Relaxed structures from a DFT study of gaseous BiCl; name: bismuth monochloride

They can include metastable forms and fragments. An ion may have rearranged or come apart. Learned potentials proposed many of the starting structures.

The neutral form of BiCl (1 Bi and 1 Cl atoms, triplet), relaxed in ωB97X-D3(BJ):
2
pbc="F F F"
Bi 1.129 0.321 -0.295
Cl -1.129 -0.321 0.295

The cation of BiCl (1 Bi and 1 Cl atoms, charge +1, doublet), relaxed in ωB97X-D3(BJ):
2
pbc="F F F"
Bi 1.069 0.309 -0.314
Cl -1.069 -0.309 0.314

The anion of BiCl (1 Bi and 1 Cl atoms, charge -1, doublet), relaxed in ωB97X-D3(BJ):
2
pbc="F F F"
Bi 1.186 0.342 -0.33
Cl -1.186 -0.342 0.33
